Relaxed structures from a DFT study of H2S adsorbed on Cu(100), with half a layer of Cl in fourfold hollows (c(2×2))

They can include metastable forms and reference structures, such as a clean host or a free molecule. Learned potentials proposed many of the starting structures, and made any amorphous part.

A slab (Cl8Cu64H2S), relaxed in r2SCAN+rVV10 with the first 32 atoms held:
75
Lattice="10.07 0 0 0 10.07 0 0 0 24" pbc="T T F"
Cu 1.259 1.259 5
Cu 3.776 1.259 5
Cu 6.294 1.259 5
Cu 8.811 1.259 5
Cu 1.259 3.776 5
Cu 3.776 3.776 5
Cu 6.294 3.776 5
Cu 8.811 3.776 5
Cu 1.259 6.294 5
Cu 3.776 6.294 5
Cu 6.294 6.294 5
Cu 8.811 6.294 5
Cu 1.259 8.811 5
Cu 3.776 8.811 5
Cu 6.294 8.811 5
Cu 8.811 8.811 5
Cu 0 0 6.78
Cu 2.518 0 6.78
Cu 5.035 0 6.78
Cu 7.553 0 6.78
Cu 0 2.518 6.78
Cu 2.518 2.518 6.78
Cu 5.035 2.518 6.78
Cu 7.553 2.518 6.78
Cu 0 5.035 6.78
Cu 2.518 5.035 6.78
Cu 5.035 5.035 6.78
Cu 7.553 5.035 6.78
Cu 0 7.553 6.78
Cu 2.518 7.553 6.78
Cu 5.035 7.553 6.78
Cu 7.553 7.553 6.78
Cu 1.259 1.258 8.582
Cu 3.776 1.259 8.569
Cu 6.294 1.259 8.583
Cu 8.812 1.258 8.569
Cu 1.259 3.777 8.567
Cu 3.776 3.776 8.583
Cu 6.294 3.777 8.568
Cu 8.811 3.776 8.583
Cu 1.259 6.295 8.584
Cu 3.776 6.295 8.569
Cu 6.294 6.294 8.583
Cu 8.812 6.295 8.569
Cu 1.259 8.811 8.57
Cu 3.776 8.812 8.584
Cu 6.294 8.812 8.568
Cu 8.813 8.812 8.584
Cu 2.517 -0.001 10.369
Cu 5.036 0.001 10.364
Cu 7.552 0.001 10.365
Cu 0 2.518 10.365
Cu 2.518 2.518 10.365
Cu 5.035 2.518 10.366
Cu 7.553 2.518 10.366
Cu -0.001 5.035 10.364
Cu 2.518 5.035 10.364
Cu 5.035 5.035 10.366
Cu 7.552 5.035 10.366
Cu 0.001 7.554 10.368
Cu 2.517 7.553 10.368
Cu 5.036 7.552 10.365
Cu 7.553 7.552 10.365
Cu 0.001 10.069 10.37
Cl 1.259 1.27 12.007
Cl 6.293 1.262 12.02
Cl 3.778 3.779 12.021
Cl 8.809 3.779 12.021
Cl 1.258 6.284 12.019
Cl 6.293 6.292 12.023
Cl 3.787 8.811 12.016
Cl 8.8 8.81 12.016
H 2.244 7.886 14.727
H 0.317 7.865 14.801
S 1.275 8.802 14.879

A slab (Cl8Cu64H2S), relaxed in r2SCAN+rVV10 with the first 32 atoms held:
75
Lattice="10.07 0 0 0 10.07 0 0 0 24" pbc="T T F"
Cu 1.259 1.259 5
Cu 3.776 1.259 5
Cu 6.294 1.259 5
Cu 8.811 1.259 5
Cu 1.259 3.776 5
Cu 3.776 3.776 5
Cu 6.294 3.776 5
Cu 8.811 3.776 5
Cu 1.259 6.294 5
Cu 3.776 6.294 5
Cu 6.294 6.294 5
Cu 8.811 6.294 5
Cu 1.259 8.811 5
Cu 3.776 8.811 5
Cu 6.294 8.811 5
Cu 8.811 8.811 5
Cu 0 0 6.78
Cu 2.518 0 6.78
Cu 5.035 0 6.78
Cu 7.553 0 6.78
Cu 0 2.518 6.78
Cu 2.518 2.518 6.78
Cu 5.035 2.518 6.78
Cu 7.553 2.518 6.78
Cu 0 5.035 6.78
Cu 2.518 5.035 6.78
Cu 5.035 5.035 6.78
Cu 7.553 5.035 6.78
Cu 0 7.553 6.78
Cu 2.518 7.553 6.78
Cu 5.035 7.553 6.78
Cu 7.553 7.553 6.78
Cu 1.259 1.259 8.583
Cu 3.777 1.259 8.569
Cu 6.294 1.26 8.583
Cu 8.811 1.259 8.569
Cu 1.259 3.776 8.567
Cu 3.777 3.776 8.584
Cu 6.294 3.776 8.57
Cu 8.811 3.776 8.583
Cu 1.259 6.294 8.583
Cu 3.777 6.294 8.569
Cu 6.294 6.293 8.583
Cu 8.811 6.294 8.569
Cu 1.259 8.812 8.568
Cu 3.777 8.812 8.584
Cu 6.294 8.812 8.568
Cu 8.812 8.812 8.583
Cu 0.001 0 10.366
Cu 2.518 0 10.366
Cu 5.035 0 10.365
Cu 7.553 0 10.365
Cu 0.001 2.517 10.365
Cu 2.517 2.517 10.364
Cu 5.036 2.518 10.368
Cu 7.552 2.519 10.369
Cu 0.001 5.036 10.365
Cu 2.517 5.036 10.364
Cu 5.036 5.035 10.368
Cu 7.552 5.034 10.369
Cu 0.001 7.553 10.366
Cu 2.518 7.553 10.366
Cu 5.035 7.553 10.365
Cu 7.553 7.553 10.365
Cl 6.293 1.249 12.016
Cl 1.261 1.256 12.02
Cl 3.765 3.776 12.018
Cl 8.823 3.777 12.007
Cl 1.261 6.297 12.021
Cl 6.293 6.304 12.016
Cl 3.776 8.811 12.023
Cl 8.813 8.812 12.02
H 5.36 2.807 14.81
H 5.334 4.735 14.771
S 6.276 3.785 14.873

A slab (Cl8Cu64H2S), relaxed in r2SCAN+rVV10 with the first 32 atoms held:
75
Lattice="10.07 0 0 0 10.07 0 0 0 24" pbc="T T F"
Cu 1.259 1.259 5
Cu 3.776 1.259 5
Cu 6.294 1.259 5
Cu 8.811 1.259 5
Cu 1.259 3.776 5
Cu 3.776 3.776 5
Cu 6.294 3.776 5
Cu 8.811 3.776 5
Cu 1.259 6.294 5
Cu 3.776 6.294 5
Cu 6.294 6.294 5
Cu 8.811 6.294 5
Cu 1.259 8.811 5
Cu 3.776 8.811 5
Cu 6.294 8.811 5
Cu 8.811 8.811 5
Cu 0 0 6.78
Cu 2.518 0 6.78
Cu 5.035 0 6.78
Cu 7.553 0 6.78
Cu 0 2.518 6.78
Cu 2.518 2.518 6.78
Cu 5.035 2.518 6.78
Cu 7.553 2.518 6.78
Cu 0 5.035 6.78
Cu 2.518 5.035 6.78
Cu 5.035 5.035 6.78
Cu 7.553 5.035 6.78
Cu 0 7.553 6.78
Cu 2.518 7.553 6.78
Cu 5.035 7.553 6.78
Cu 7.553 7.553 6.78
Cu 1.259 1.259 8.583
Cu 3.777 1.259 8.568
Cu 6.294 1.259 8.583
Cu 8.812 1.259 8.568
Cu 1.259 3.777 8.569
Cu 3.776 3.776 8.583
Cu 6.294 3.777 8.569
Cu 8.812 3.777 8.584
Cu 1.258 6.294 8.582
Cu 3.777 6.294 8.567
Cu 6.295 6.294 8.584
Cu 8.811 6.294 8.57
Cu 1.259 8.811 8.569
Cu 3.776 8.811 8.583
Cu 6.295 8.811 8.569
Cu 8.812 8.81 8.584
Cu 0.001 0 10.365
Cu 2.518 0 10.366
Cu 5.035 0 10.366
Cu 7.552 0 10.365
Cu 0.001 2.517 10.364
Cu 2.518 2.517 10.366
Cu 5.035 2.517 10.366
Cu 7.552 2.517 10.365
Cu -0.001 5.036 10.369
Cu 2.518 5.035 10.365
Cu 5.035 5.034 10.364
Cu 7.554 5.036 10.368
Cu -0.001 7.551 10.369
Cu 2.518 7.553 10.365
Cu 5.035 7.553 10.364
Cu 7.554 7.552 10.368
Cl 1.261 1.258 12.019
Cl 6.293 1.258 12.022
Cl 3.779 3.773 12.02
Cl 8.811 3.765 12.015
Cl 1.27 6.294 12.007
Cl 6.283 6.293 12.018
Cl 3.779 8.814 12.02
Cl 8.81 8.82 12.017
H 7.863 5.31 14.785
H 7.859 7.239 14.777
S 8.79 6.277 14.868

A slab (Cl8Cu64H2S), relaxed in rev-vdW-DF2 with the first 32 atoms held:
75
Lattice="10.204 0 0 0 10.204 0 0 0 24.3192" pbc="T T F"
Cu 1.276 1.276 5.066
Cu 3.826 1.276 5.066
Cu 6.378 1.276 5.066
Cu 8.928 1.276 5.066
Cu 1.276 3.826 5.066
Cu 3.826 3.826 5.066
Cu 6.378 3.826 5.066
Cu 8.928 3.826 5.066
Cu 1.276 6.378 5.066
Cu 3.826 6.378 5.066
Cu 6.378 6.378 5.066
Cu 8.928 6.378 5.066
Cu 1.276 8.928 5.066
Cu 3.826 8.928 5.066
Cu 6.378 8.928 5.066
Cu 8.928 8.928 5.066
Cu 0 0 6.87
Cu 2.551 0 6.87
Cu 5.102 0 6.87
Cu 7.653 0 6.87
Cu 0 2.551 6.87
Cu 2.551 2.551 6.87
Cu 5.102 2.551 6.87
Cu 7.653 2.551 6.87
Cu 0 5.102 6.87
Cu 2.551 5.102 6.87
Cu 5.102 5.102 6.87
Cu 7.653 5.102 6.87
Cu 0 7.653 6.87
Cu 2.551 7.653 6.87
Cu 5.102 7.653 6.87
Cu 7.653 7.653 6.87
Cu 1.275 1.276 8.693
Cu 3.827 1.276 8.679
Cu 6.378 1.277 8.693
Cu 8.928 1.276 8.68
Cu 1.276 3.827 8.678
Cu 3.828 3.827 8.694
Cu 6.378 3.827 8.681
Cu 8.928 3.827 8.692
Cu 1.275 6.378 8.693
Cu 3.827 6.378 8.679
Cu 6.378 6.377 8.693
Cu 8.928 6.377 8.68
Cu 1.276 8.929 8.679
Cu 3.827 8.929 8.694
Cu 6.378 8.929 8.678
Cu 8.929 8.929 8.693
Cu 0.001 0 10.493
Cu 2.551 0 10.493
Cu 5.102 0 10.492
Cu 7.654 0 10.492
Cu 0.001 2.55 10.492
Cu 2.551 2.55 10.491
Cu 5.103 2.552 10.495
Cu 7.652 2.552 10.496
Cu 0.001 5.103 10.492
Cu 2.551 5.103 10.491
Cu 5.103 5.101 10.495
Cu 7.652 5.101 10.496
Cu 0.001 7.653 10.493
Cu 2.551 7.654 10.493
Cu 5.102 7.654 10.492
Cu 7.654 7.654 10.492
Cl 8.943 3.827 12.148
Cl 1.278 1.273 12.162
Cl 6.376 1.264 12.156
Cl 3.813 3.827 12.159
Cl 1.278 6.381 12.163
Cl 6.376 6.389 12.157
Cl 3.826 8.929 12.165
Cl 8.93 8.929 12.161
H 5.483 2.842 14.992
S 6.407 3.83 15.013
H 5.451 4.785 14.956

A slab (Cl8Cu64H2S), relaxed in vdW-DF2 with the first 32 atoms held:
75
Lattice="10.6168 0 0 0 10.6168 0 0 0 25.3032" pbc="T T F"
Cu 1.327 1.327 5.271
Cu 3.981 1.327 5.271
Cu 6.636 1.327 5.271
Cu 9.289 1.327 5.271
Cu 1.327 3.981 5.271
Cu 3.981 3.981 5.271
Cu 6.636 3.981 5.271
Cu 9.289 3.981 5.271
Cu 1.327 6.636 5.271
Cu 3.981 6.636 5.271
Cu 6.636 6.636 5.271
Cu 9.289 6.636 5.271
Cu 1.327 9.289 5.271
Cu 3.981 9.289 5.271
Cu 6.636 9.289 5.271
Cu 9.289 9.289 5.271
Cu 0 0 7.148
Cu 2.655 0 7.148
Cu 5.308 0 7.148
Cu 7.963 0 7.148
Cu 0 2.655 7.148
Cu 2.655 2.655 7.148
Cu 5.308 2.655 7.148
Cu 7.963 2.655 7.148
Cu 0 5.308 7.148
Cu 2.655 5.308 7.148
Cu 5.308 5.308 7.148
Cu 7.963 5.308 7.148
Cu 0 7.963 7.148
Cu 2.655 7.963 7.148
Cu 5.308 7.963 7.148
Cu 7.963 7.963 7.148
Cu 1.327 1.328 9.043
Cu 3.982 1.327 9.041
Cu 6.636 1.328 9.042
Cu 9.29 1.327 9.041
Cu 1.327 3.982 9.039
Cu 3.983 3.982 9.041
Cu 6.636 3.982 9.041
Cu 9.289 3.982 9.04
Cu 1.327 6.635 9.043
Cu 3.982 6.636 9.041
Cu 6.636 6.636 9.042
Cu 9.29 6.636 9.041
Cu 1.327 9.29 9.04
Cu 3.982 9.29 9.043
Cu 6.636 9.29 9.04
Cu 9.29 9.29 9.043
Cu 0 -0.001 10.905
Cu 2.655 0 10.905
Cu 5.307 0 10.904
Cu 7.963 0.001 10.904
Cu 0.001 2.652 10.903
Cu 2.654 2.652 10.903
Cu 5.311 2.657 10.906
Cu 7.961 2.657 10.906
Cu 0.001 5.311 10.903
Cu 2.654 5.311 10.903
Cu 5.311 5.306 10.906
Cu 7.961 5.306 10.906
Cu 0 7.964 10.905
Cu 2.654 7.963 10.905
Cu 5.308 7.963 10.904
Cu 7.963 7.963 10.904
Cl 6.633 1.316 12.647
Cl 3.946 3.981 12.643
Cl 9.317 3.981 12.639
Cl 6.634 6.645 12.648
Cl 1.326 1.311 12.653
Cl 1.326 6.65 12.653
Cl 3.985 9.289 12.655
Cl 9.284 9.289 12.652
S 6.659 3.988 15.386
H 5.769 3.008 15.644
H 5.748 4.955 15.621
